Relaxed structures: P21/c La2SiO5(010) on Fm-3m TbN(100)

2 cells of La2SiO5(010) on 10 of TbN(100), with [001] along [011]; the film is strained by +2.1% and −4.0% in the plane and +2.1% along its normal. The learned potential PET-MAD placed the film on the substrate, for up to three pairs of terminations. DFT then relaxed up to 6 Å on each side of the interface, with the rest of the substrate held and the rest of the film rigid, and the same atoms of each slab alone.

The interface (40 La, 90 N, 100 O, 20 Si and 90 Tb atoms), relaxed in r2SCAN+rVV10:
340
Lattice="6.9516 0 0 0 17.379 0 0 0 53.76" pbc="T T F"
N 1.733 1.734 6.804
N 5.209 1.734 6.804
Tb 0 3.474 6.77
Tb 3.476 3.474 6.77
N 1.733 5.21 6.804
N 5.209 5.21 6.804
Tb 0 6.95 6.77
Tb 3.476 6.95 6.77
N 1.733 8.686 6.804
N 5.209 8.686 6.804
Tb 0 10.425 6.77
Tb 3.476 10.425 6.77
N 1.733 12.162 6.804
N 5.209 12.162 6.804
Tb 0 13.901 6.77
Tb 3.476 13.901 6.77
N 1.733 15.637 6.804
N 5.209 15.637 6.804
Tb 0 17.377 6.77
Tb 3.476 17.377 6.77
N 3.47 -0.001 9.127
N 6.946 -0.001 9.127
Tb 1.742 1.739 9.143
Tb 5.218 1.739 9.143
N 3.47 3.474 9.127
N 6.946 3.474 9.127
Tb 1.742 5.214 9.143
Tb 5.218 5.214 9.143
N 3.47 6.95 9.127
N 6.946 6.95 9.127
Tb 1.742 8.69 9.143
Tb 5.218 8.69 9.143
N 3.47 10.426 9.127
N 6.946 10.426 9.127
Tb 1.742 12.166 9.143
Tb 5.218 12.166 9.143
N 3.47 13.902 9.127
N 6.946 13.902 9.127
Tb 1.742 15.642 9.143
Tb 5.218 15.642 9.143
Tb 0 0 11.586
Tb 3.476 0 11.586
N 1.738 1.738 11.586
N 5.214 1.738 11.586
Tb 0 3.476 11.586
Tb 3.476 3.476 11.586
N 1.738 5.214 11.586
N 5.214 5.214 11.586
Tb 0 6.952 11.586
Tb 3.476 6.952 11.586
N 1.738 8.69 11.586
N 5.214 8.69 11.586
Tb 0 10.427 11.586
Tb 3.476 10.427 11.586
N 1.738 12.165 11.586
N 5.214 12.165 11.586
Tb 0 13.903 11.586
Tb 3.476 13.903 11.586
N 1.738 15.641 11.586
N 5.214 15.641 11.586
N 0 0 14.044
N 3.476 0 14.044
Tb 1.738 1.738 14.044
Tb 5.214 1.738 14.044
N 0 3.476 14.044
N 3.476 3.476 14.044
Tb 1.738 5.214 14.044
Tb 5.214 5.214 14.044
N 0 6.952 14.044
N 3.476 6.952 14.044
Tb 1.738 8.69 14.044
Tb 5.214 8.69 14.044
N 0 10.427 14.044
N 3.476 10.427 14.044
Tb 1.738 12.165 14.044
Tb 5.214 12.165 14.044
N 0 13.903 14.044
N 3.476 13.903 14.044
Tb 1.738 15.641 14.044
Tb 5.214 15.641 14.044
Tb 0 0 16.502
Tb 3.476 0 16.502
N 1.738 1.738 16.502
N 5.214 1.738 16.502
Tb 0 3.476 16.502
Tb 3.476 3.476 16.502
N 1.738 5.214 16.502
N 5.214 5.214 16.502
Tb 0 6.952 16.502
Tb 3.476 6.952 16.502
N 1.738 8.69 16.502
N 5.214 8.69 16.502
Tb 0 10.427 16.502
Tb 3.476 10.427 16.502
N 1.738 12.165 16.502
N 5.214 12.165 16.502
Tb 0 13.903 16.502
Tb 3.476 13.903 16.502
N 1.738 15.641 16.502
N 5.214 15.641 16.502
N 0 0 18.959
N 3.476 0 18.959
Tb 1.738 1.738 18.959
Tb 5.214 1.738 18.959
N 0 3.476 18.959
N 3.476 3.476 18.959
Tb 1.738 5.214 18.959
Tb 5.214 5.214 18.959
N 0 6.952 18.959
N 3.476 6.952 18.959
Tb 1.738 8.69 18.959
Tb 5.214 8.69 18.959
N 0 10.427 18.959
N 3.476 10.427 18.959
Tb 1.738 12.165 18.959
Tb 5.214 12.165 18.959
N 0 13.903 18.959
N 3.476 13.903 18.959
Tb 1.738 15.641 18.959
Tb 5.214 15.641 18.959
Tb 0 0 21.417
Tb 3.476 0 21.417
N 1.738 1.738 21.417
N 5.214 1.738 21.417
Tb 0 3.476 21.417
Tb 3.476 3.476 21.417
N 1.738 5.214 21.417
N 5.214 5.214 21.417
Tb 0 6.952 21.417
Tb 3.476 6.952 21.417
N 1.738 8.69 21.417
N 5.214 8.69 21.417
Tb 0 10.427 21.417
Tb 3.476 10.427 21.417
N 1.738 12.165 21.417
N 5.214 12.165 21.417
Tb 0 13.903 21.417
Tb 3.476 13.903 21.417
N 1.738 15.641 21.417
N 5.214 15.641 21.417
Tb 1.741 15.65 23.819
N 3.486 0.024 23.902
Tb 5.222 1.715 23.878
Tb 1.736 1.751 23.897
N 3.472 3.476 23.949
N 6.934 3.46 23.889
Tb 1.727 5.222 23.893
Tb 5.202 5.221 23.869
N 0.034 6.937 23.93
N 3.432 6.943 23.867
Tb 1.735 8.676 23.902
Tb 5.209 8.706 23.87
N 3.479 10.446 23.916
N 6.93 10.441 23.901
Tb 1.703 12.145 23.866
Tb 5.242 12.17 23.866
N 3.5 13.9 23.862
N 6.937 13.893 23.858
Tb 5.239 15.636 23.862
N 0.009 17.376 23.857
N 5.226 5.239 26.145
N 5.272 8.706 26.113
Tb 3.452 13.95 26.143
N 1.804 15.597 26.093
Tb 3.438 10.478 26.249
N 1.736 12.174 26.157
N 5.185 15.631 26.202
Tb 0.068 17.3 26.241
N 1.749 1.793 26.266
Tb 3.491 3.494 26.271
Tb 6.853 3.454 26.325
Tb 6.891 6.948 26.291
N 1.776 8.742 26.3
Tb 0.098 13.92 26.335
Tb 3.481 17.349 26.306
N 5.248 1.621 26.368
Tb 3.512 6.985 26.363
Tb 6.913 10.369 26.397
N 1.702 5.141 26.484
N 5.206 12.248 26.462
O 0.43 16.685 28.446
O 4.135 7.49 28.5
O 6.338 3.272 28.82
O 5.459 10.301 28.846
O 0.238 13.945 28.795
La 5.061 12.61 28.961
La 1.596 3.897 29.132
O 3.78 4.858 29.146
La 5.999 1.021 29.229
O 2.967 11.552 29.263
Si 0.412 15.43 29.451
Si 3.984 6.374 29.623
La 3.135 9.35 29.662
O 3.674 0.558 29.777
O 0.698 9.221 29.879
O 1.181 1.671 30.009
Si 6.277 10.017 30.226
O 1.695 15.302 30.493
O 6.131 15.755 30.468
O 2.747 6.909 30.556
Si 2.586 1.334 30.73
O 5.244 6.354 30.686
La 1.777 12.817 30.805
La 5.327 3.988 30.937
O 6.508 11.533 30.859
O 0.648 4.874 31.001
O 4.037 13.618 30.998
O 3.145 2.849 31.065
O 5.366 9.117 31.244
La 0.486 7.276 31.294
La 3.954 16.017 31.327
O 5.781 0.525 31.995
O 2.373 0.478 32.081
O 2.329 9.047 32.089
La 0.527 16.008 32.671
La 3.993 7.231 32.759
O 2.877 11.583 32.813
La 5.267 12.667 32.806
O 0.579 13.573 32.819
O 6.397 2.95 32.937
La 1.816 3.917 32.877
O 4.086 4.884 32.896
Si 6.096 1.391 33.312
O 1.792 6.411 33.304
Si 2.617 10.059 33.306
O 5.282 15.143 33.307
O 6.348 7.246 33.566
O 2.81 15.801 33.612
O 0.398 0.754 34.151
O 3.873 9.444 34.151
O 4.895 1.407 34.436
Si 0.617 6.529 34.429
O 1.419 10.096 34.436
Si 4.093 15.218 34.429
La 4.933 3.897 34.834
O 0.322 4.986 34.848
La 1.457 12.586 34.834
O 3.798 13.675 34.848
O 2.645 2.973 34.858
O 6.12 11.662 34.858
La 2.665 0.568 35.068
La 6.141 9.258 35.068
O 0.932 7.434 35.711
O 4.408 16.124 35.711
O 4.409 7.437 35.85
O 0.933 16.126 35.85
La 6.14 0.568 36.491
La 2.664 9.258 36.491
O 6.12 2.971 36.703
La 1.457 3.898 36.727
O 3.796 4.986 36.711
O 2.644 11.661 36.703
La 4.933 12.588 36.727
O 0.321 13.676 36.711
O 1.419 1.409 37.121
Si 4.094 6.529 37.13
O 4.895 10.099 37.121
Si 0.618 15.219 37.13
O 3.873 0.756 37.405
O 0.397 9.445 37.405
O 2.832 7.124 37.982
O 6.307 15.814 37.982
Si 2.608 1.349 38.255
O 5.286 6.467 38.262
Si 6.084 10.039 38.255
O 1.81 15.156 38.262
O 2.9 2.892 38.677
La 5.245 3.98 38.66
O 0.584 4.906 38.682
O 6.376 11.582 38.677
La 1.769 12.669 38.66
O 4.06 13.595 38.682
La 0.562 7.311 38.897
La 4.038 16.001 38.897
O 2.295 0.439 39.536
O 5.771 9.129 39.536
O 5.772 0.445 39.674
O 2.296 9.135 39.674
La 4.038 7.308 40.32
La 0.562 15.997 40.32
O 6.376 2.896 40.544
O 4.06 4.907 40.532
O 2.9 11.585 40.544
O 0.584 13.597 40.532
La 1.769 3.981 40.556
La 5.244 12.67 40.556
Si 6.085 1.35 40.958
O 1.808 6.467 40.952
Si 2.61 10.04 40.958
O 5.284 15.157 40.952
O 6.306 7.124 41.235
O 2.83 15.813 41.235
O 0.371 0.663 41.813
O 3.847 9.352 41.813
O 4.92 1.456 42.094
Si 0.609 6.518 42.076
O 1.444 10.145 42.094
Si 4.085 15.208 42.076
O 2.657 3.023 42.52
La 4.917 3.95 42.541
O 0.344 4.979 42.519
O 6.133 11.713 42.52
La 1.441 12.64 42.541
O 3.82 13.668 42.519
La 2.708 0.651 42.726
La 6.184 9.34 42.726
O 0.906 7.487 43.315
O 4.382 16.177 43.315
La 6.241 0.622 44.124
O 4.801 7.547 44.08
La 2.766 9.312 44.124
O 1.325 16.236 44.08
O 6.056 3.026 44.429
O 3.765 5.085 44.432
O 2.58 11.716 44.429
O 0.289 13.775 44.432
La 1.506 3.938 44.537
La 4.982 12.627 44.537
O 3.973 0.923 44.89
O 1.482 1.537 44.858
O 0.497 9.613 44.89
O 4.958 10.227 44.858
Si 3.965 6.588 45.105
Si 0.49 15.278 45.105
O 2.579 7.318 45.509
O 6.054 16.008 45.509
La 0.133 7.206 45.846
La 3.609 15.895 45.846
Si 2.766 1.437 45.913
Si 6.242 10.126 45.913
O 0.319 4.933 46.201
O 3.794 13.623 46.201
O 3.029 2.967 46.348
La 5.2 3.967 46.342
O 6.504 11.657 46.348
La 1.724 12.657 46.342
O 4.881 6.25 46.4
O 1.405 14.939 46.4
O 2.693 0.296 47.016
O 6.169 8.986 47.016

The strained slab of P21/c La2SiO5(010) alone (40 La, 100 O and 20 Si atoms), relaxed in r2SCAN+rVV10:
160
Lattice="6.9516 0 0 0 17.379 0 0 0 32" pbc="T T F"
O 4.021 7.58 6.669
O 0.546 16.27 6.669
O 1.832 1.639 7.296
O 3.67 4.909 7.341
O 5.307 10.328 7.298
O 0.194 13.599 7.341
La 1.509 3.907 7.364
La 4.985 12.596 7.365
O 6.381 2.927 7.523
O 2.905 11.616 7.522
Si 3.943 6.44 7.774
Si 0.467 15.13 7.774
La 6.589 0.665 7.851
La 3.112 9.354 7.85
O 4.127 0.56 8.187
O 0.651 9.249 8.186
Si 2.742 1.297 8.598
Si 6.218 9.986 8.599
O 5.229 6.346 8.829
O 2.739 6.956 8.801
O 1.753 15.035 8.83
O 6.214 15.646 8.801
La 5.201 3.958 9.17
La 1.725 12.648 9.17
O 2.948 2.792 9.284
O 0.64 4.863 9.263
O 6.424 11.481 9.284
O 4.116 13.552 9.263
O 1.902 0.336 9.619
La 0.473 7.266 9.573
O 5.38 9.024 9.621
La 3.948 15.955 9.572
O 5.809 0.391 10.371
O 2.334 9.081 10.37
La 4.002 7.243 10.968
La 0.525 15.932 10.969
O 6.374 2.901 11.168
La 1.785 3.946 11.156
O 4.057 4.86 11.187
O 2.899 11.591 11.168
La 5.26 12.635 11.157
O 0.581 13.549 11.187
Si 6.102 1.362 11.617
O 1.79 6.419 11.596
Si 2.626 10.051 11.617
O 5.266 15.109 11.596
O 6.342 7.227 11.877
O 2.867 15.917 11.876
O 0.406 0.754 12.46
O 3.881 9.444 12.46
O 4.903 1.407 12.744
Si 0.625 6.529 12.737
O 1.427 10.096 12.744
Si 4.101 15.218 12.737
La 4.941 3.897 13.142
La 1.465 12.587 13.142
O 2.653 2.973 13.166
O 0.33 4.986 13.157
O 6.128 11.663 13.166
O 3.806 13.675 13.157
La 2.673 0.569 13.377
La 6.149 9.258 13.377
O 0.94 7.434 14.02
O 4.416 16.124 14.02
O 4.417 7.437 14.158
O 0.941 16.127 14.158
La 6.148 0.569 14.8
La 2.672 9.258 14.8
O 6.128 2.971 15.011
La 1.465 3.899 15.035
O 3.804 4.987 15.019
O 2.652 11.661 15.011
La 4.941 12.588 15.035
O 0.329 13.676 15.019
O 1.427 1.41 15.429
Si 4.102 6.529 15.439
O 4.903 10.099 15.429
Si 0.626 15.219 15.439
O 3.881 0.756 15.714
O 0.405 9.446 15.714
O 2.84 7.125 16.291
O 6.316 15.814 16.291
Si 2.616 1.349 16.564
O 5.294 6.467 16.57
Si 6.092 10.039 16.564
O 1.818 15.157 16.57
O 2.908 2.892 16.985
La 5.253 3.98 16.968
O 0.592 4.906 16.991
O 6.384 11.582 16.985
La 1.777 12.669 16.968
O 4.068 13.596 16.991
La 0.57 7.312 17.205
La 4.046 16.001 17.205
O 2.303 0.44 17.844
O 5.779 9.129 17.844
O 5.78 0.446 17.983
O 2.304 9.135 17.983
La 4.046 7.308 18.628
La 0.57 15.998 18.628
O 4.068 4.908 18.84
O 0.593 13.597 18.84
O 6.384 2.896 18.852
La 1.777 3.981 18.864
O 2.908 11.586 18.852
La 5.253 12.671 18.864
Si 6.094 1.351 19.266
O 1.816 6.467 19.261
Si 2.618 10.04 19.266
O 5.292 15.157 19.261
O 6.314 7.124 19.543
O 2.838 15.813 19.543
O 0.379 0.663 20.122
O 3.855 9.352 20.122
O 4.928 1.456 20.403
Si 0.617 6.519 20.384
O 1.452 10.146 20.403
Si 4.093 15.208 20.384
O 2.665 3.024 20.828
La 4.925 3.951 20.849
O 0.352 4.979 20.827
O 6.141 11.713 20.828
La 1.45 12.64 20.849
O 3.828 13.669 20.827
La 2.716 0.651 21.035
La 6.192 9.341 21.035
O 0.914 7.488 21.624
O 4.39 16.177 21.624
La 6.25 0.622 22.433
O 4.809 7.547 22.389
La 2.774 9.312 22.433
O 1.333 16.237 22.389
O 6.064 3.027 22.738
O 3.773 5.086 22.74
O 2.588 11.716 22.738
O 0.298 13.775 22.74
La 1.514 3.938 22.845
La 4.99 12.628 22.845
O 3.981 0.924 23.199
O 1.49 1.538 23.166
O 0.505 9.613 23.199
O 4.966 10.227 23.166
Si 3.974 6.588 23.413
Si 0.498 15.278 23.413
O 2.587 7.319 23.817
O 6.063 16.008 23.817
Si 2.774 1.437 24.221
La 0.141 7.206 24.154
Si 6.25 10.127 24.221
La 3.617 15.896 24.154
O 0.327 4.934 24.509
O 3.802 13.623 24.509
O 3.037 2.967 24.656
La 5.208 3.967 24.65
O 4.889 6.25 24.708
O 6.512 11.657 24.656
La 1.732 12.657 24.65
O 1.414 14.939 24.708
O 2.701 0.296 25.325
O 6.177 8.986 25.325
